Relaxed structures: Fm-3m KCl(110) on Cc Cu2GeSe3(010)

3 cells of KCl(110) on 2 of Cu2GeSe3(010), with [1-1-2] along [101]; the film is strained by +2.9% and +2.0% in the plane and −1.5% along its normal. The learned potential PET-MAD placed the film on the substrate, for up to three pairs of terminations. DFT then relaxed up to 6 Å on each side of the interface, with the rest of the substrate held and the rest of the film rigid, and the same atoms of each slab alone.

The interface (27 Cl, 32 Cu, 16 Ge, 27 K and 48 Se atoms), relaxed in r2SCAN+rVV10:
150
Lattice="-4.5255 6.4211 0 -8.9833 -6.4211 0 0 0 56" pbc="T T F"
Se -9.167 0.842 6.999
Se -2.412 0.841 6.999
Se -6.918 -2.438 7.094
Se -4.689 3.983 7.094
Ge -4.931 -3.416 7.764
Ge -2.702 3.005 7.764
Cu -7.264 -0.235 7.891
Cu -0.509 -0.234 7.891
Cu -10.108 0.118 9.093
Cu -3.354 0.118 9.093
Se -7.903 -5.548 9.238
Cu -7.948 -3.128 9.17
Se -10.214 -2.309 9.202
Se -3.46 -2.309 9.202
Se -5.674 0.874 9.238
Cu -5.719 3.293 9.17
Ge -6.862 0.155 11.139
Ge -0.108 0.155 11.139
Cu -4.514 -3.216 11.165
Se -6.797 -2.346 11.163
Se -9.137 0.816 11.179
Se -2.382 0.816 11.179
Cu -2.285 3.204 11.165
Se -4.568 4.075 11.163
Se -7.89 -5.561 13.168
Ge -7.999 -3.069 13.193
Se -10.265 -2.385 13.167
Se -3.511 -2.385 13.167
Cu -10.145 0 13.176
Cu -3.391 0 13.176
Se -5.661 0.86 13.168
Ge -5.77 3.352 13.193
Se -6.814 -2.346 15.11
Cu -6.842 0.034 15.083
Cu -0.087 0.034 15.083
Se -9.077 0.865 15.123
Se -2.323 0.865 15.123
Se -4.586 4.075 15.11
Cu -4.579 -3.177 15.15
Cu -2.35 3.244 15.15
Ge -10.262 0.141 17.04
Ge -3.507 0.141 17.04
Se -8.003 -5.595 17.066
Cu -7.882 -3.21 17.056
Se -10.152 -2.351 17.064
Se -3.398 -2.351 17.064
Se -5.774 0.826 17.066
Cu -5.654 3.211 17.056
Ge -4.622 -3.069 19.084
Se -6.888 -2.385 19.058
Cu -6.768 0 19.068
Cu -0.014 0 19.068
Se -9.038 0.86 19.06
Se -2.284 0.86 19.06
Ge -2.393 3.352 19.084
Se -4.659 4.036 19.058
Se -7.929 -5.556 21.014
Cu -7.956 -3.177 21.041
Se -10.192 -2.346 21.002
Se -3.437 -2.346 21.002
Cu -10.219 0.034 20.974
Cu -3.464 0.034 20.974
Se -5.7 0.865 21.014
Cu -5.727 3.244 21.041
Cu -4.505 -3.21 22.948
Ge -6.884 0.141 22.931
Ge -0.13 0.141 22.931
Cu -2.276 3.211 22.948
Se -6.775 -2.351 22.956
Se -9.151 0.826 22.957
Se -2.397 0.826 22.957
Se -4.546 4.07 22.956
Cu -10.19 -0.018 24.942
Cu -3.414 -0.017 24.937
Se -7.911 -5.562 24.984
Ge -7.999 -3.068 24.968
Se -10.271 -2.399 24.954
Se -3.505 -2.398 24.954
Se -5.668 0.871 24.956
Ge -5.75 3.379 24.983
Se -6.783 -2.362 26.871
Cu -6.906 0.036 26.86
Se -9.133 0.852 26.898
Se -2.318 0.857 26.893
Se -4.545 4.118 26.886
Cu -9.025 -6.306 27.03
Cu -4.502 -3.194 26.984
Cu -2.303 3.247 26.987
Cu -6.178 3.009 28.174
Cu -8.314 -3.475 28.279
Ge -3.737 -0.129 28.462
Ge -10.309 -0.047 28.754
Se -5.839 0.789 28.869
Se -10.275 -2.405 29.009
Se -3.582 -2.399 29.035
Se -7.99 -5.642 29.097
Cl -9.168 0.643 30.602
K -6.148 -3.185 31.368
K -1.605 2.15 31.616
K -6.211 2.623 31.718
Cl -1.572 -0.766 31.887
Cl -6.005 -0.369 32.164
Cl -8.343 -3.722 33.668
Cl -8.469 2.684 33.817
Cl -3.751 2.731 33.774
K -12.867 -0.536 33.852
K -8.352 -0.459 33.873
K -3.759 -0.56 33.982
K -10.556 -3.716 35.996
K -6.11 -3.677 35.976
Cl -10.609 -0.503 35.972
K -6.098 2.685 35.955
Cl -6.109 -0.495 36.089
Cl -1.523 -0.497 36.072
Cl -8.324 -3.704 38.178
K -12.838 -0.494 38.178
K -8.335 -0.494 38.178
K -3.832 -0.494 38.178
Cl -8.346 2.717 38.178
Cl -3.843 2.717 38.178
K -10.575 -3.704 40.352
K -6.072 -3.704 40.352
Cl -10.586 -0.494 40.352
Cl -6.084 -0.494 40.352
Cl -1.581 -0.494 40.352
K -6.095 2.717 40.352
Cl -8.324 -3.704 42.525
K -12.838 -0.494 42.525
K -8.335 -0.494 42.525
K -3.832 -0.494 42.525
Cl -8.346 2.717 42.525
Cl -3.843 2.717 42.525
K -10.575 -3.704 44.698
K -6.072 -3.704 44.698
Cl -10.586 -0.494 44.698
Cl -6.084 -0.494 44.698
Cl -1.581 -0.494 44.698
K -6.095 2.717 44.698
Cl -8.325 -3.705 46.9
K -12.834 -0.492 46.919
K -8.331 -0.492 46.919
K -3.828 -0.492 46.919
Cl -8.347 2.716 46.9
Cl -3.845 2.716 46.9
K -10.578 -3.707 48.936
K -6.075 -3.707 48.936
K -6.097 2.714 48.936
Cl -10.581 -0.498 48.995
Cl -6.078 -0.498 48.995
Cl -1.575 -0.498 48.995

The strained slab of Fm-3m KCl(110) alone (27 Cl and 27 K atoms), relaxed in r2SCAN+rVV10:
54
Lattice="-4.5255 6.4211 0 -8.9833 -6.4211 0 0 0 30.72" pbc="T T F"
Cl -10.581 -0.492 6.722
Cl -6.078 -0.492 6.722
Cl -1.575 -0.492 6.722
K -10.575 -3.702 6.787
K -6.072 -3.702 6.787
K -6.094 2.719 6.787
Cl -8.323 -3.699 8.824
K -12.834 -0.489 8.796
K -8.331 -0.489 8.796
K -3.828 -0.489 8.796
Cl -8.346 2.722 8.824
Cl -3.843 2.722 8.824
K -10.573 -3.698 11.028
K -6.07 -3.698 11.028
Cl -10.584 -0.487 11.013
Cl -6.081 -0.487 11.013
Cl -1.578 -0.487 11.013
K -6.093 2.723 11.028
Cl -8.322 -3.697 13.181
K -12.836 -0.486 13.181
K -8.333 -0.486 13.181
K -3.83 -0.486 13.181
Cl -8.345 2.724 13.181
Cl -3.842 2.724 13.181
K -10.573 -3.697 15.355
K -6.07 -3.697 15.355
Cl -10.585 -0.486 15.355
Cl -6.082 -0.486 15.355
Cl -1.579 -0.486 15.355
K -6.093 2.724 15.355
Cl -8.322 -3.697 17.528
K -12.836 -0.486 17.528
K -8.333 -0.486 17.528
K -3.83 -0.486 17.528
Cl -8.345 2.724 17.528
Cl -3.842 2.724 17.528
K -10.573 -3.697 19.701
K -6.07 -3.697 19.701
Cl -10.585 -0.486 19.701
Cl -6.082 -0.486 19.701
Cl -1.579 -0.486 19.701
K -6.093 2.724 19.701
Cl -8.323 -3.697 21.903
K -12.832 -0.485 21.922
K -8.329 -0.485 21.922
K -3.826 -0.485 21.922
Cl -8.346 2.724 21.903
Cl -3.843 2.724 21.903
K -10.576 -3.7 23.939
K -6.073 -3.699 23.939
K -6.095 2.722 23.939
Cl -10.579 -0.491 23.998
Cl -6.076 -0.491 23.998
Cl -1.573 -0.491 23.998
